Relaxed structures from a DFT study of these cases:
- a 2-atom Ir cluster on α-cristobalite SiO2(101) with 4.9 Cl per nm²
- a single Ir adatom on α-cristobalite SiO2(101) with 4.9 Cl per nm²
- a 3-atom Ir cluster on α-cristobalite SiO2(101) with 4.9 Cl per nm²
- a 4-atom Ir cluster on α-cristobalite SiO2(101) with 4.9 Cl per nm²
- a 5-atom Ir cluster on α-cristobalite SiO2(101) with 4.9 Cl per nm²
- a 6-atom Ir cluster on α-cristobalite SiO2(101) with 4.9 Cl per nm²

They can include metastable forms and reference structures, such as a clean host or a free molecule. Learned potentials proposed many of the starting structures, and made any amorphous part.

A slab (Cl8H8Ir2O56Si32, net moment 2 μB), relaxed in r2SCAN+rVV10 with the first 40 atoms held:
106
Lattice="12.8567 0 0 -2.0524 12.6918 0 0 0 27.2" pbc="T T F"
H 7.08 2.814 2
H 3.353 5.987 2
H -0.375 9.16 2
H 8.755 12.333 2
H 1.73 0.184 2.474
H 10.859 3.357 2.474
H 7.132 6.53 2.474
H 3.405 9.703 2.474
O 5.86 1.102 3.332
O 2.133 4.275 3.332
O 11.262 7.448 3.332
O 7.535 10.621 3.332
Si 6.589 2.542 3.355
Si 2.862 5.715 3.355
Si -0.866 8.888 3.355
Si 8.264 12.061 3.355
Si 2.254 0.294 3.843
O 9.267 0.518 3.774
Si 11.383 3.467 3.843
O 5.539 3.691 3.774
Si 7.656 6.64 3.843
O 1.812 6.864 3.774
Si 3.929 9.813 3.843
O 10.941 10.037 3.774
O 0 2.816 3.898
O 9.129 5.989 3.898
O 5.402 9.162 3.898
O 1.675 12.335 3.898
Si 5.232 0.017 4.345
O 2.383 1.84 4.29
Si 1.505 3.19 4.345
O 11.512 5.013 4.29
Si 10.634 6.363 4.345
O 7.785 8.186 4.29
Si 6.907 9.536 4.345
O 4.058 11.359 4.29
O 7.806 2.578 4.414
O 4.078 5.75 4.414
O 0.351 8.923 4.414
O 9.48 12.096 4.414
Si 9.102 1.724 4.843
O 6.682 5.82 4.83
Si 1.652 8.063 4.848
Si 10.778 11.24 4.836
O 10.409 2.675 4.867
Si 5.369 4.874 4.872
O 2.952 9.022 4.865
O -0.773 12.191 4.868
O 5.231 0.636 5.841
O 1.494 3.818 5.835
O 10.696 7.021 5.824
O 6.979 10.188 5.827
O 8.905 1.156 6.342
O 5.147 4.229 6.327
O 1.477 7.473 6.345
O 10.566 10.636 6.318
Si 4.662 0.303 7.311
O 0.119 2.146 7.32
Si 0.935 3.541 7.318
Si 10.201 6.807 7.336
O 5.46 8.715 7.342
Si 6.389 10.024 7.315
O 2.01 11.494 7.292
O 9.467 5.381 7.412
O 6.068 6.21 7.485
O 3.445 1.285 7.735
O 7.343 3.851 7.678
O 9.159 7.97 7.743
O 5.473 11.292 7.683
Si 9.501 1.356 7.828
Si 5.836 4.547 7.809
O -0.072 4.721 7.766
Si 2.106 7.596 7.832
O -0.196 10.147 7.843
Si -1.65 10.843 7.783
O 10.927 0.598 7.928
O 3.587 6.974 7.91
Si 5.14 7.339 8.113
O 9.736 2.915 8.206
O -1.513 12.406 8.152
Si 12.443 1 8.318
Si 8.78 4.21 8.254
O 2.191 9.132 8.309
Si 1.311 10.473 8.322
O 5.848 0.447 8.401
O 2.169 3.498 8.357
O 11.437 6.871 8.373
O 7.589 9.938 8.405
O 4.842 3.284 8.604
Si 3.419 2.555 8.738
Si -0.187 5.93 8.831
Si 8.941 9.165 8.793
O 10.208 10.147 8.844
Si 5.165 12.401 8.814
O 8.45 0.744 8.886
O 1.168 6.786 8.857
Ir 5.523 4.717 10.061
Cl 12.495 1.635 10.239
Cl 5.409 7.956 10.162
Cl 1.268 11.223 10.199
Cl 8.813 4.803 10.301
Ir 7.092 6.377 10.418
Cl 4.963 11.557 10.638
Cl 3.227 2.02 10.685
Cl -0.507 5.243 10.7
Cl 8.817 8.448 10.717

A slab (Cl8H8Ir2O56Si32, net moment 4 μB), relaxed in r2SCAN+rVV10 with the first 40 atoms held:
106
Lattice="12.8567 0 0 -2.0524 12.6918 0 0 0 27.2" pbc="T T F"
H 7.08 2.814 2
H 3.353 5.987 2
H -0.375 9.16 2
H 8.755 12.333 2
H 1.73 0.184 2.474
H 10.859 3.357 2.474
H 7.132 6.53 2.474
H 3.405 9.703 2.474
O 5.86 1.102 3.332
O 2.133 4.275 3.332
O 11.262 7.448 3.332
O 7.535 10.621 3.332
Si 6.589 2.542 3.355
Si 2.862 5.715 3.355
Si -0.866 8.888 3.355
Si 8.264 12.061 3.355
Si 2.254 0.294 3.843
O 9.267 0.518 3.774
Si 11.383 3.467 3.843
O 5.539 3.691 3.774
Si 7.656 6.64 3.843
O 1.812 6.864 3.774
Si 3.929 9.813 3.843
O 10.941 10.037 3.774
O 0 2.816 3.898
O 9.129 5.989 3.898
O 5.402 9.162 3.898
O 1.675 12.335 3.898
Si 5.232 0.017 4.345
O 2.383 1.84 4.29
Si 1.505 3.19 4.345
O 11.512 5.013 4.29
Si 10.634 6.363 4.345
O 7.785 8.186 4.29
Si 6.907 9.536 4.345
O 4.058 11.359 4.29
O 7.806 2.578 4.414
O 4.078 5.75 4.414
O 0.351 8.923 4.414
O 9.48 12.096 4.414
Si 9.103 1.719 4.843
Si 5.376 4.892 4.844
Si 1.649 8.065 4.845
Si 10.776 11.236 4.845
O 10.407 2.674 4.866
O 6.679 5.849 4.866
O 2.954 9.019 4.865
O -0.776 12.19 4.869
O 5.281 0.675 5.823
O 1.539 3.812 5.835
O 10.673 7.001 5.83
O 6.93 10.171 5.829
O 8.906 1.114 6.324
O 5.183 4.289 6.326
O 1.453 7.471 6.33
O 10.572 10.635 6.338
Si 4.799 0.368 7.333
Si 10.21 6.712 7.347
O 2.063 11.597 7.294
O 0.346 2.1 7.402
Si 1.065 3.546 7.354
O 9.467 5.282 7.37
Si 6.493 9.914 7.357
O 5.824 8.453 7.46
O 3.634 6.994 7.74
O -0.088 10.172 7.741
O 11.056 0.615 7.777
Si 9.581 1.273 7.785
O 3.731 1.481 7.809
O 7.34 3.785 7.774
Si 5.857 4.426 7.789
O 0.02 4.687 7.794
Si 2.14 7.611 7.788
O 9.163 7.861 7.799
Si -1.568 10.796 7.776
O 5.44 11.038 7.82
O 9.735 2.826 8.192
O 5.993 5.975 8.222
O 2.273 9.161 8.221
O -1.477 12.333 8.229
Si 12.529 0.974 8.332
O 2.336 3.61 8.346
Si 8.82 4.145 8.31
O 11.47 6.774 8.344
Si 5.1 7.31 8.337
O 7.81 10.038 8.293
Si 1.401 10.508 8.284
O 6.048 0.435 8.353
O 8.642 0.509 8.844
Si 3.593 2.726 8.838
O 4.929 3.626 8.83
Si -0.115 5.914 8.848
O 1.231 6.797 8.833
Si 8.996 9.091 8.82
O 10.393 9.956 8.871
Si 5.272 12.275 8.85
Cl 1.375 11.272 10.149
Cl 8.749 4.777 10.227
Cl 12.434 1.572 10.256
Cl 4.951 7.889 10.268
Cl 3.29 2.103 10.728
Cl -0.395 5.193 10.706
Cl 8.592 8.485 10.696
Ir -1.204 9.208 10.732
Cl 5.002 11.614 10.732
Ir -0.065 8.314 12.406

A slab (Cl8H8Ir2O56Si32, net moment 4 μB), relaxed in r2SCAN+rVV10 with the first 40 atoms held:
106
Lattice="12.8567 0 0 -2.0524 12.6918 0 0 0 27.2" pbc="T T F"
H 7.08 2.814 2
H 3.353 5.987 2
H -0.375 9.16 2
H 8.755 12.333 2
H 1.73 0.184 2.474
H 10.859 3.357 2.474
H 7.132 6.53 2.474
H 3.405 9.703 2.474
O 5.86 1.102 3.332
O 2.133 4.275 3.332
O 11.262 7.448 3.332
O 7.535 10.621 3.332
Si 6.589 2.542 3.355
Si 2.862 5.715 3.355
Si -0.866 8.888 3.355
Si 8.264 12.061 3.355
Si 2.254 0.294 3.843
O 9.267 0.518 3.774
Si 11.383 3.467 3.843
O 5.539 3.691 3.774
Si 7.656 6.64 3.843
O 1.812 6.864 3.774
Si 3.929 9.813 3.843
O 10.941 10.037 3.774
O 0 2.816 3.898
O 9.129 5.989 3.898
O 5.402 9.162 3.898
O 1.675 12.335 3.898
Si 5.232 0.017 4.345
O 2.383 1.84 4.29
Si 1.505 3.19 4.345
O 11.512 5.013 4.29
Si 10.634 6.363 4.345
O 7.785 8.186 4.29
Si 6.907 9.536 4.345
O 4.058 11.359 4.29
O 7.806 2.578 4.414
O 4.078 5.75 4.414
O 0.351 8.923 4.414
O 9.48 12.096 4.414
Si 9.103 1.719 4.843
Si 5.375 4.892 4.844
Si 1.649 8.064 4.842
Si 10.778 11.237 4.845
O 10.406 2.675 4.865
O 6.68 5.848 4.865
O 2.953 9.019 4.865
O -0.775 12.191 4.867
O 5.27 0.652 5.832
O 1.536 3.835 5.828
O 10.681 6.986 5.834
O 6.933 10.168 5.833
O 8.905 1.112 6.321
O 5.177 4.293 6.326
O 1.445 7.459 6.321
O 10.588 10.637 6.338
Si 4.762 0.406 7.343
Si 1.032 3.587 7.342
Si 10.181 6.759 7.347
Si 6.43 9.935 7.347
O 0.287 2.156 7.363
O 9.41 5.347 7.426
O 5.711 8.493 7.416
O 1.968 11.664 7.371
O 9.165 7.962 7.72
O 11.036 0.63 7.808
Si 9.564 1.296 7.786
O 3.725 1.568 7.761
O 7.309 3.802 7.804
Si 5.834 4.46 7.793
O 0 4.75 7.776
O 3.588 6.973 7.787
Si 2.115 7.635 7.782
O -0.137 10.161 7.843
Si -1.592 10.841 7.79
O 5.4 11.096 7.772
O 9.72 2.86 8.158
O 5.988 6.019 8.189
O 2.271 9.195 8.161
O -1.467 12.396 8.178
Si 12.517 1.022 8.322
Si 8.793 4.164 8.329
Si 5.066 7.332 8.328
Si 1.369 10.517 8.332
O 6.002 0.467 8.376
O 2.281 3.641 8.362
O 11.421 6.832 8.374
O 7.693 10.014 8.357
O 8.602 0.556 8.841
Si 3.561 2.775 8.829
O 4.878 3.706 8.845
Si -0.153 5.963 8.839
O 1.165 6.889 8.845
Si 8.951 9.126 8.809
Si 5.241 12.308 8.837
O 10.283 10.085 8.873
Cl 12.463 1.677 10.224
Cl 1.38 11.122 10.25
Cl 8.731 4.715 10.272
Cl 4.982 7.92 10.259
Cl 8.682 8.359 10.648
Cl 3.279 2.069 10.691
Cl -0.433 5.284 10.711
Cl 4.998 11.606 10.706
Ir 10.752 10.77 11.041
Ir -1.623 11.483 13.071

A slab (Cl8H8Ir2O56Si32, net moment 2 μB), relaxed in r2SCAN+rVV10 with the first 40 atoms held:
106
Lattice="12.8567 0 0 -2.0524 12.6918 0 0 0 27.2" pbc="T T F"
H 7.08 2.814 2
H 3.353 5.987 2
H -0.375 9.16 2
H 8.755 12.333 2
H 1.73 0.184 2.474
H 10.859 3.357 2.474
H 7.132 6.53 2.474
H 3.405 9.703 2.474
O 5.86 1.102 3.332
O 2.133 4.275 3.332
O 11.262 7.448 3.332
O 7.535 10.621 3.332
Si 6.589 2.542 3.355
Si 2.862 5.715 3.355
Si -0.866 8.888 3.355
Si 8.264 12.061 3.355
Si 2.254 0.294 3.843
O 9.267 0.518 3.774
Si 11.383 3.467 3.843
O 5.539 3.691 3.774
Si 7.656 6.64 3.843
O 1.812 6.864 3.774
Si 3.929 9.813 3.843
O 10.941 10.037 3.774
O 0 2.816 3.898
O 9.129 5.989 3.898
O 5.402 9.162 3.898
O 1.675 12.335 3.898
Si 5.232 0.017 4.345
O 2.383 1.84 4.29
Si 1.505 3.19 4.345
O 11.512 5.013 4.29
Si 10.634 6.363 4.345
O 7.785 8.186 4.29
Si 6.907 9.536 4.345
O 4.058 11.359 4.29
O 7.806 2.578 4.414
O 4.078 5.75 4.414
O 0.351 8.923 4.414
O 9.48 12.096 4.414
Si 9.098 1.718 4.848
Si 1.65 8.07 4.849
O 10.406 2.668 4.869
Si 5.372 4.887 4.855
O 6.679 5.845 4.867
O 2.959 9.016 4.863
Si 10.787 11.239 4.851
O -0.776 12.203 4.862
O 5.313 0.738 5.759
O 10.643 6.971 5.845
O 6.908 10.155 5.845
O 1.534 3.791 5.851
O 8.866 1.123 6.339
O 5.149 4.305 6.343
O 10.661 10.649 6.348
O 1.438 7.541 6.357
Si 4.7 0.475 7.208
O 1.994 11.697 7.235
O 0.136 2.241 7.428
Si 1.014 3.6 7.371
O 9.352 5.334 7.434
Si 10.12 6.756 7.357
O 5.704 8.45 7.432
Si 6.409 9.897 7.355
O 3.634 1.626 7.513
O 0.062 4.851 7.745
Si 9.49 1.294 7.822
Si 2.061 7.756 7.836
O 9.108 7.955 7.75
Si -1.593 10.886 7.839
O 5.327 11.045 7.772
O 10.954 0.631 7.863
O 7.229 3.809 7.871
Si 5.728 4.415 7.85
O 3.514 7.045 7.875
O -0.097 10.313 8
O 5.985 0.613 8.19
O 9.612 2.845 8.238
O 2.264 9.306 8.243
O -1.523 12.462 8.184
O 5.847 5.968 8.298
Si 12.436 1.052 8.354
O 2.219 3.561 8.442
Si 8.715 4.183 8.366
O 11.353 6.82 8.393
Si 5.012 7.337 8.379
O 7.649 10.016 8.38
Si 1.433 10.703 8.406
Si 5.114 12.355 8.67
Si 3.487 2.6 8.822
Si -0.174 6.019 8.836
Si 8.96 9.167 8.814
O 10.256 10.116 8.836
O 8.521 0.493 8.867
O 4.79 3.585 8.863
O 1.075 7.035 8.886
Cl 12.35 1.612 10.297
Cl 8.688 4.784 10.297
Cl 4.994 8.018 10.292
Ir 1.888 11.595 10.477
Cl 4.321 11.726 10.529
Ir 3.11 1.181 10.587
Cl -0.421 5.259 10.688
Cl 8.703 8.457 10.686
Cl -0.125 11.043 11.239
Cl 2.644 2.938 11.822

A slab (Cl8H8Ir2O56Si32, net moment 2 μB), relaxed in PBEsol with the first 40 atoms held:
106
Lattice="12.8567 0 0 -2.0524 12.6918 0 0 0 27.2" pbc="T T F"
H 7.08 2.814 2
H 3.353 5.987 2
H -0.375 9.16 2
H 8.755 12.333 2
H 1.73 0.184 2.474
H 10.859 3.357 2.474
H 7.132 6.53 2.474
H 3.405 9.703 2.474
O 5.86 1.102 3.332
O 2.133 4.275 3.332
O 11.262 7.448 3.332
O 7.535 10.621 3.332
Si 6.589 2.542 3.355
Si 2.862 5.715 3.355
Si -0.866 8.888 3.355
Si 8.264 12.061 3.355
Si 2.254 0.294 3.843
O 9.267 0.518 3.774
Si 11.383 3.467 3.843
O 5.539 3.691 3.774
Si 7.656 6.64 3.843
O 1.812 6.864 3.774
Si 3.929 9.813 3.843
O 10.941 10.037 3.774
O 0 2.816 3.898
O 9.129 5.989 3.898
O 5.402 9.162 3.898
O 1.675 12.335 3.898
Si 5.232 0.017 4.345
O 2.383 1.84 4.29
Si 1.505 3.19 4.345
O 11.512 5.013 4.29
Si 10.634 6.363 4.345
O 7.785 8.186 4.29
Si 6.907 9.536 4.345
O 4.058 11.359 4.29
O 7.806 2.578 4.414
O 4.078 5.75 4.414
O 0.351 8.923 4.414
O 9.48 12.096 4.414
O 6.692 5.817 4.846
Si 9.106 1.722 4.853
O 10.417 2.675 4.882
Si 5.373 4.879 4.871
Si 1.658 8.064 4.863
O 2.957 9.031 4.88
Si 10.78 11.236 4.859
O -0.768 12.194 4.885
O 5.251 0.655 5.842
O 1.511 3.823 5.842
O 10.684 7.023 5.832
O 6.909 10.145 5.848
O 8.916 1.144 6.356
O 5.18 4.236 6.351
O 1.508 7.494 6.375
O 10.576 10.659 6.366
Si 4.726 0.417 7.35
Si 0.993 3.622 7.358
Si 10.193 6.844 7.361
Si 6.398 10.076 7.381
O 1.986 11.65 7.42
O 0.236 2.196 7.461
O 9.438 5.429 7.477
O 6.15 6.284 7.468
O 3.597 1.523 7.748
O 9.143 8.025 7.743
O 5.527 8.773 7.691
O 5.473 11.371 7.682
Si 9.552 1.392 7.829
Si 5.885 4.675 7.785
O -0.027 4.807 7.772
Si -1.626 10.855 7.842
O 10.994 0.652 7.923
O 7.328 3.907 7.886
O 3.65 7.047 7.939
Si 2.171 7.67 7.857
O -0.158 10.178 7.879
O 9.776 2.961 8.154
O -1.48 12.419 8.236
O 2.256 9.226 8.302
O 5.931 0.596 8.418
Si 12.491 1.034 8.409
O 2.264 3.691 8.374
Si 8.823 4.249 8.383
O 11.448 6.943 8.385
Si 5.219 7.309 8.363
O 7.703 10.162 8.355
Si 1.335 10.54 8.399
Si 3.501 2.747 8.792
O 4.93 3.565 8.78
Si -0.153 6.021 8.848
Si 8.935 9.229 8.796
Si 5.218 12.475 8.838
O 8.537 0.785 8.934
O 1.2 6.894 8.899
O 10.278 10.114 8.937
Ir 5.139 5.165 10.082
Cl 1.267 11.206 10.312
Cl 12.487 1.611 10.351
Cl 8.836 4.756 10.352
Ir 5.92 7.236 10.566
Cl 3.29 2.194 10.731
Cl -0.469 5.316 10.717
Cl 8.486 8.452 10.656
Cl 4.964 11.654 10.662
Cl 5.089 8.613 12.048

A slab (Cl8H8Ir2O56Si32), relaxed in rev-vdW-DF2 with the first 40 atoms held:
106
Lattice="12.8567 0 0 -2.0524 12.6918 0 0 0 27.2" pbc="T T F"
H 7.08 2.814 2
H 3.353 5.987 2
H -0.375 9.16 2
H 8.755 12.333 2
H 1.73 0.184 2.474
H 10.859 3.357 2.474
H 7.132 6.53 2.474
H 3.405 9.703 2.474
O 5.86 1.102 3.332
O 2.133 4.275 3.332
O 11.262 7.448 3.332
O 7.535 10.621 3.332
Si 6.589 2.542 3.355
Si 2.862 5.715 3.355
Si -0.866 8.888 3.355
Si 8.264 12.061 3.355
Si 2.254 0.294 3.843
O 9.267 0.518 3.774
Si 11.383 3.467 3.843
O 5.539 3.691 3.774
Si 7.656 6.64 3.843
O 1.812 6.864 3.774
Si 3.929 9.813 3.843
O 10.941 10.037 3.774
O 0 2.816 3.898
O 9.129 5.989 3.898
O 5.402 9.162 3.898
O 1.675 12.335 3.898
Si 5.232 0.017 4.345
O 2.383 1.84 4.29
Si 1.505 3.19 4.345
O 11.512 5.013 4.29
Si 10.634 6.363 4.345
O 7.785 8.186 4.29
Si 6.907 9.536 4.345
O 4.058 11.359 4.29
O 7.806 2.578 4.414
O 4.078 5.75 4.414
O 0.351 8.923 4.414
O 9.48 12.096 4.414
Si 5.377 4.89 4.847
Si 9.107 1.716 4.863
O 10.416 2.677 4.89
O 6.69 5.84 4.886
Si 1.652 8.062 4.867
O 2.958 9.029 4.888
Si 10.781 11.233 4.862
O -0.768 12.198 4.89
O 5.253 0.676 5.842
O 1.539 3.854 5.832
O 10.677 7.013 5.838
O 6.895 10.091 5.875
O 5.196 4.218 6.32
O 8.923 1.121 6.362
O 1.472 7.469 6.364
O 10.589 10.631 6.356
Si 1.014 3.645 7.347
Si 4.803 0.461 7.383
O 0.303 2.193 7.428
Si 10.184 6.834 7.374
Si 6.444 9.986 7.438
O 9.435 5.399 7.477
O 2.016 11.718 7.491
Si 5.954 4.561 7.714
O 5.463 11.254 7.736
O 11.08 0.621 7.849
Si 9.618 1.332 7.822
O 3.755 1.64 7.831
O 7.37 3.781 7.823
O -0.021 4.813 7.77
O 3.666 6.978 7.8
Si 2.197 7.644 7.822
O 9.15 8.022 7.763
O 5.666 8.634 7.81
O -0.085 10.148 7.805
Si -1.562 10.825 7.813
O 6.152 6.137 7.925
O 9.827 2.908 8.164
O 2.341 9.219 8.222
O -1.378 12.403 8.169
O 6.057 0.617 8.398
Si 12.573 1.003 8.358
O 2.284 3.738 8.371
Si 8.855 4.189 8.373
O 11.446 6.929 8.396
O 7.769 10.167 8.376
Si 1.39 10.515 8.382
Si 5.111 7.276 8.579
Si 3.574 2.895 8.822
O 8.652 0.666 8.939
O 4.926 3.868 8.858
Si -0.138 6.029 8.859
O 1.214 6.915 8.897
Si 8.997 9.223 8.856
O 10.359 10.109 8.924
Si 5.285 12.411 8.858
Cl 12.563 1.565 10.313
Cl 8.745 4.691 10.337
Cl 1.266 11.087 10.333
Ir 4.71 5.239 10.507
Cl -0.44 5.297 10.725
Cl 8.647 8.48 10.71
Cl 4.961 11.641 10.7
Cl 3.445 2.481 10.822
Ir 4.993 7.412 10.899
Cl 5.136 8.814 12.606

A slab (Cl8H8Ir2O56Si32, net moment 4 μB), relaxed in PBEsol with the first 40 atoms held:
106
Lattice="12.8567 0 0 -2.0524 12.6918 0 0 0 27.2" pbc="T T F"
H 7.08 2.814 2
H 3.353 5.987 2
H -0.375 9.16 2
H 8.755 12.333 2
H 1.73 0.184 2.474
H 10.859 3.357 2.474
H 7.132 6.53 2.474
H 3.405 9.703 2.474
O 5.86 1.102 3.332
O 2.133 4.275 3.332
O 11.262 7.448 3.332
O 7.535 10.621 3.332
Si 6.589 2.542 3.355
Si 2.862 5.715 3.355
Si -0.866 8.888 3.355
Si 8.264 12.061 3.355
Si 2.254 0.294 3.843
O 9.267 0.518 3.774
Si 11.383 3.467 3.843
O 5.539 3.691 3.774
Si 7.656 6.64 3.843
O 1.812 6.864 3.774
Si 3.929 9.813 3.843
O 10.941 10.037 3.774
O 0 2.816 3.898
O 9.129 5.989 3.898
O 5.402 9.162 3.898
O 1.675 12.335 3.898
Si 5.232 0.017 4.345
O 2.383 1.84 4.29
Si 1.505 3.19 4.345
O 11.512 5.013 4.29
Si 10.634 6.363 4.345
O 7.785 8.186 4.29
Si 6.907 9.536 4.345
O 4.058 11.359 4.29
O 7.806 2.578 4.414
O 4.078 5.75 4.414
O 0.351 8.923 4.414
O 9.48 12.096 4.414
Si 9.106 1.718 4.856
O 10.414 2.675 4.882
Si 5.379 4.891 4.856
O 6.685 5.851 4.882
Si 1.653 8.064 4.858
O 2.96 9.021 4.881
Si 10.779 11.235 4.859
O -0.769 12.191 4.885
O 5.277 0.666 5.837
O 1.538 3.807 5.847
O 10.67 6.991 5.844
O 6.926 10.166 5.84
O 8.907 1.119 6.348
O 5.184 4.294 6.349
O 1.455 7.477 6.354
O 10.57 10.643 6.363
O 2.057 11.594 7.342
Si 4.796 0.368 7.357
O 0.338 2.099 7.434
Si 1.062 3.547 7.374
O 9.464 5.279 7.416
Si 10.21 6.712 7.372
Si 6.492 9.915 7.378
O 5.822 8.45 7.496
O 11.055 0.603 7.821
Si 9.579 1.276 7.82
O 3.721 1.488 7.825
O 7.338 3.773 7.818
Si 5.855 4.43 7.822
O 0.009 4.693 7.809
O 3.634 6.985 7.784
Si 2.139 7.616 7.823
O 9.156 7.865 7.821
O -0.091 10.159 7.774
Si -1.568 10.804 7.809
O 5.429 11.041 7.84
O 9.745 2.828 8.249
O 6.005 5.978 8.276
O 2.281 9.164 8.279
O 7.81 10.055 8.32
Si 1.393 10.509 8.347
O -1.464 12.339 8.283
O 6.046 0.454 8.385
Si 12.527 0.979 8.386
O 2.329 3.624 8.38
Si 8.816 4.146 8.369
O 11.47 6.795 8.38
Si 5.1 7.313 8.392
O 8.642 0.512 8.891
Si 3.586 2.727 8.87
O 4.927 3.632 8.876
Si -0.118 5.913 8.881
O 1.233 6.799 8.879
Si 8.988 9.09 8.859
O 10.388 9.967 8.918
Si 5.265 12.276 8.884
Cl 1.358 11.264 10.216
Cl 12.436 1.579 10.312
Cl 8.742 4.767 10.293
Cl 4.958 7.889 10.326
Cl -0.408 5.192 10.74
Cl 8.554 8.496 10.736
Cl 3.281 2.098 10.762
Ir -1.28 9.207 10.754
Cl 4.982 11.618 10.769
Ir -0.175 8.324 12.447

A slab (Cl8H8Ir2O56Si32, net moment 4 μB), relaxed in rev-vdW-DF2 with the first 40 atoms held:
106
Lattice="12.8567 0 0 -2.0524 12.6918 0 0 0 27.2" pbc="T T F"
H 7.08 2.814 2
H 3.353 5.987 2
H -0.375 9.16 2
H 8.755 12.333 2
H 1.73 0.184 2.474
H 10.859 3.357 2.474
H 7.132 6.53 2.474
H 3.405 9.703 2.474
O 5.86 1.102 3.332
O 2.133 4.275 3.332
O 11.262 7.448 3.332
O 7.535 10.621 3.332
Si 6.589 2.542 3.355
Si 2.862 5.715 3.355
Si -0.866 8.888 3.355
Si 8.264 12.061 3.355
Si 2.254 0.294 3.843
O 9.267 0.518 3.774
Si 11.383 3.467 3.843
O 5.539 3.691 3.774
Si 7.656 6.64 3.843
O 1.812 6.864 3.774
Si 3.929 9.813 3.843
O 10.941 10.037 3.774
O 0 2.816 3.898
O 9.129 5.989 3.898
O 5.402 9.162 3.898
O 1.675 12.335 3.898
Si 5.232 0.017 4.345
O 2.383 1.84 4.29
Si 1.505 3.19 4.345
O 11.512 5.013 4.29
Si 10.634 6.363 4.345
O 7.785 8.186 4.29
Si 6.907 9.536 4.345
O 4.058 11.359 4.29
O 7.806 2.578 4.414
O 4.078 5.75 4.414
O 0.351 8.923 4.414
O 9.48 12.096 4.414
Si 9.104 1.715 4.862
O 10.415 2.674 4.892
Si 5.377 4.888 4.862
O 6.687 5.85 4.892
Si 1.65 8.061 4.864
O 2.962 9.02 4.891
Si 10.777 11.232 4.866
O -0.768 12.191 4.895
O 5.28 0.683 5.834
O 1.542 3.817 5.846
O 10.675 7.005 5.843
O 6.924 10.18 5.838
O 8.897 1.099 6.349
O 5.174 4.274 6.351
O 1.44 7.457 6.354
O 10.566 10.619 6.366
O 2.053 11.592 7.311
Si 4.784 0.377 7.35
O 0.338 2.093 7.427
Si 1.051 3.552 7.37
O 9.462 5.278 7.398
Si 10.198 6.721 7.368
Si 6.475 9.924 7.374
O 5.81 8.45 7.483
O 11.061 0.571 7.806
Si 9.586 1.256 7.816
O 3.697 1.49 7.824
O 7.344 3.743 7.806
Si 5.861 4.411 7.821
O -0.015 4.696 7.795
O 3.634 6.947 7.766
Si 2.142 7.595 7.819
O 9.132 7.871 7.811
O -0.085 10.124 7.78
Si -1.565 10.775 7.813
O 5.4 11.045 7.834
O 9.769 2.816 8.228
O 6.026 5.968 8.256
O 2.306 9.151 8.257
O 7.791 10.07 8.326
Si 1.409 10.497 8.323
O -1.442 12.321 8.266
O 6.028 0.463 8.395
Si 12.536 0.956 8.372
O 2.314 3.637 8.389
Si 8.827 4.13 8.351
O 11.452 6.806 8.393
Si 5.101 7.294 8.374
O 8.639 0.507 8.895
Si 3.572 2.731 8.876
O 4.924 3.627 8.882
Si -0.135 5.911 8.881
O 1.223 6.797 8.885
Si 8.969 9.095 8.857
O 10.384 9.953 8.931
Si 5.251 12.28 8.889
Cl 1.394 11.271 10.194
Cl 12.429 1.543 10.311
Cl 8.744 4.751 10.284
Cl 4.931 7.865 10.317
Cl -0.424 5.167 10.739
Cl 8.52 8.465 10.727
Cl 3.264 2.096 10.774
Cl 4.98 11.606 10.778
Ir -1.242 9.245 10.865
Ir -0.096 8.42 12.581
